Relaxed structures: P63/mmc C(0001) on Pm-3m RbAu(110)

14 cells of C(0001) on 3 of RbAu(110), with [1-100] along [001]; the film is strained by −0.1% and −4.9% in the plane and −0.8% along its normal. The learned potential PET-MAD placed the film on the substrate, for up to three pairs of terminations. DFT then relaxed up to 6 Å on each side of the interface, with the rest of the substrate held and the rest of the film rigid, and the same atoms of each slab alone.

The interface (Au24C112Rb24), relaxed in r2SCAN+rVV10:
160
Lattice="4.0465 0 0 0 17.1679 0 0 0 48" pbc="T T F"
Rb 4.043 2.87 7.12
Rb 4.043 8.593 7.12
Rb 4.043 14.315 7.12
Au 2.016 0.012 7.301
Au 2.016 5.735 7.301
Au 2.016 11.458 7.301
Au 2.021 2.867 9.973
Au 2.021 8.589 9.973
Au 2.021 14.312 9.973
Rb 4.043 0.004 10.052
Rb 4.043 5.726 10.052
Rb 4.043 11.449 10.052
Au 2.023 0 12.857
Rb 0 2.861 12.857
Au 2.023 5.723 12.857
Rb 0 8.584 12.857
Au 2.023 11.445 12.857
Rb 0 14.307 12.857
Rb 0 0 15.718
Au 2.023 2.861 15.718
Rb 0 5.723 15.718
Au 2.023 8.584 15.718
Rb 0 11.445 15.718
Au 2.023 14.307 15.718
Au 2.023 0 18.579
Rb 0 2.861 18.579
Au 2.023 5.723 18.579
Rb 0 8.584 18.579
Au 2.023 11.445 18.579
Rb 0 14.307 18.579
Rb 0 0 21.441
Au 2.023 2.861 21.441
Rb 0 5.723 21.441
Au 2.023 8.584 21.441
Rb 0 11.445 21.441
Au 2.023 14.307 21.441
Rb 4.045 2.854 24.279
Au 2.021 5.717 24.323
Rb 4.044 8.583 24.271
Au 2.021 11.438 24.34
Rb 4.045 14.296 24.264
Au 2.021 17.155 24.327
Au 2.02 14.312 27.045
Au 2.02 2.866 27.076
Rb 4.041 5.741 27.146
Au 2.018 8.604 27.062
Rb 4.042 17.161 27.15
Rb 4.04 11.457 27.168
C 0.638 10.36 30.447
C 3.321 10.36 30.448
C 1.299 11.589 30.437
C 2.662 11.589 30.437
C 0.635 12.815 30.441
C 3.321 12.818 30.439
C 1.296 14.041 30.444
C 2.655 14.042 30.445
C 0.636 15.266 30.444
C 3.323 15.265 30.444
C 1.301 16.491 30.444
C 2.662 16.492 30.444
C 0.638 0.549 30.46
C 3.322 0.553 30.457
C 1.295 1.778 30.468
C 2.656 1.777 30.469
C 0.632 3.003 30.477
C 3.32 3.001 30.475
C 1.298 4.226 30.475
C 2.659 4.227 30.475
C 0.634 5.452 30.473
C 3.318 5.455 30.473
C 1.295 6.679 30.464
C 2.656 6.682 30.463
C 0.638 7.909 30.461
C 3.324 7.905 30.463
C 1.301 9.134 30.46
C 2.662 9.132 30.457
C 0.802 0.549 33.802
C 2.16 0.55 33.801
C 0.139 1.774 33.805
C 2.825 1.774 33.806
C 0.803 2.998 33.807
C 2.164 3.001 33.807
C 0.14 4.224 33.808
C 2.825 4.228 33.807
C 0.802 5.451 33.806
C 2.164 5.455 33.806
C 0.141 6.678 33.804
C 2.826 6.683 33.804
C 0.801 7.906 33.801
C 2.163 7.909 33.802
C 0.139 9.132 33.798
C 2.825 9.135 33.799
C 0.801 10.359 33.795
C 2.163 10.362 33.794
C 0.14 11.588 33.791
C 2.824 11.589 33.792
C 0.8 12.816 33.791
C 2.162 12.817 33.791
C 0.138 14.043 33.792
C 2.824 14.044 33.793
C 0.8 15.27 33.795
C 2.161 15.269 33.795
C 0.137 16.494 33.799
C 2.824 16.494 33.797
C 0.51 0.556 37.143
C 3.195 0.556 37.143
C 1.171 1.782 37.143
C 2.533 1.782 37.143
C 0.51 3.008 37.143
C 3.195 3.008 37.143
C 1.171 4.235 37.143
C 2.533 4.234 37.143
C 0.51 5.461 37.143
C 3.195 5.461 37.143
C 1.171 6.687 37.143
C 2.533 6.687 37.143
C 0.51 7.913 37.143
C 3.195 7.913 37.143
C 1.171 9.14 37.143
C 2.533 9.14 37.143
C 0.51 10.366 37.143
C 3.195 10.366 37.143
C 1.171 11.592 37.143
C 2.533 11.592 37.143
C 0.51 12.819 37.143
C 3.195 12.819 37.143
C 1.171 14.045 37.143
C 2.533 14.045 37.143
C 0.51 15.271 37.143
C 3.195 15.271 37.143
C 1.171 16.497 37.143
C 2.533 16.497 37.143
C 0.566 0.549 40.758
C 1.928 0.549 40.758
C 2.589 1.776 40.758
C 3.951 1.776 40.758
C 0.566 3.002 40.758
C 1.928 3.002 40.758
C 2.589 4.228 40.758
C 3.951 4.228 40.758
C 0.566 5.454 40.758
C 1.928 5.454 40.758
C 2.589 6.681 40.758
C 3.951 6.681 40.758
C 0.566 7.907 40.758
C 1.928 7.907 40.758
C 2.589 9.133 40.758
C 3.951 9.133 40.758
C 0.566 10.36 40.758
C 1.928 10.359 40.758
C 2.589 11.586 40.758
C 3.951 11.586 40.758
C 0.566 12.812 40.758
C 1.928 12.812 40.758
C 2.589 14.038 40.758
C 3.951 14.038 40.758
C 0.566 15.265 40.758
C 1.928 15.265 40.758
C 2.589 16.491 40.758
C 3.951 16.491 40.758

The strained slab of P63/mmc C(0001) alone (C112), relaxed in r2SCAN+rVV10:
112
Lattice="4.0465 0 0 0 17.1679 0 0 0 24" pbc="T T F"
C 0.664 0.571 7.034
C 3.349 0.571 7.034
C 1.326 1.798 7.034
C 2.687 1.797 7.034
C 0.664 3.024 7.034
C 3.349 3.024 7.034
C 1.328 4.25 7.034
C 2.689 4.251 7.034
C 0.665 5.476 7.034
C 3.351 5.477 7.034
C 1.327 6.703 7.035
C 2.688 6.703 7.034
C 0.665 7.93 7.034
C 3.351 7.929 7.034
C 1.327 9.155 7.035
C 2.688 9.155 7.034
C 0.664 10.382 7.034
C 3.35 10.381 7.035
C 1.327 11.608 7.035
C 2.687 11.607 7.035
C 0.664 12.833 7.034
C 3.35 12.834 7.035
C 1.327 14.06 7.034
C 2.688 14.06 7.034
C 0.665 15.287 7.034
C 3.35 15.286 7.034
C 1.327 16.513 7.034
C 2.688 16.512 7.034
C 0.937 0.572 10.393
C 2.298 0.574 10.393
C 0.275 1.799 10.393
C 2.961 1.8 10.393
C 0.939 3.024 10.393
C 2.3 3.027 10.393
C 0.277 4.251 10.393
C 2.962 4.253 10.393
C 0.937 5.478 10.393
C 2.298 5.478 10.393
C 0.277 6.705 10.393
C 2.962 6.704 10.393
C 0.94 7.931 10.393
C 2.3 7.93 10.393
C 0.276 9.157 10.393
C 2.962 9.157 10.393
C 0.939 10.383 10.393
C 2.3 10.384 10.393
C 0.276 11.609 10.393
C 2.962 11.61 10.392
C 0.937 12.836 10.393
C 2.298 12.836 10.392
C 0.276 14.063 10.393
C 2.961 14.061 10.393
C 0.938 15.289 10.393
C 2.299 15.288 10.393
C 0.274 16.514 10.393
C 2.96 16.515 10.393
C 0.717 0.573 13.739
C 3.402 0.573 13.739
C 1.379 1.799 13.739
C 2.74 1.799 13.739
C 0.717 3.025 13.739
C 3.402 3.025 13.739
C 1.379 4.252 13.739
C 2.74 4.251 13.739
C 0.717 5.478 13.739
C 3.402 5.478 13.739
C 1.379 6.704 13.739
C 2.74 6.704 13.739
C 0.717 7.93 13.739
C 3.402 7.93 13.739
C 1.379 9.157 13.739
C 2.74 9.157 13.739
C 0.717 10.383 13.739
C 3.402 10.383 13.739
C 1.379 11.609 13.739
C 2.74 11.609 13.739
C 0.717 12.835 13.739
C 3.402 12.835 13.739
C 1.379 14.062 13.739
C 2.74 14.062 13.739
C 0.717 15.288 13.739
C 3.402 15.288 13.739
C 1.379 16.514 13.739
C 2.74 16.514 13.739
C 0.773 0.566 17.355
C 2.135 0.566 17.354
C 0.112 1.792 17.354
C 2.796 1.792 17.355
C 0.773 3.019 17.355
C 2.135 3.019 17.354
C 0.112 4.245 17.354
C 2.796 4.245 17.355
C 0.773 5.471 17.355
C 2.135 5.471 17.354
C 0.112 6.697 17.354
C 2.796 6.697 17.355
C 0.773 7.924 17.355
C 2.135 7.924 17.354
C 0.112 9.15 17.354
C 2.796 9.15 17.355
C 0.773 10.376 17.355
C 2.135 10.376 17.354
C 0.112 11.603 17.354
C 2.796 11.603 17.355
C 0.773 12.829 17.355
C 2.135 12.829 17.354
C 0.112 14.055 17.354
C 2.796 14.055 17.355
C 0.773 15.281 17.355
C 2.135 15.281 17.354
C 0.112 16.508 17.354
C 2.796 16.508 17.355
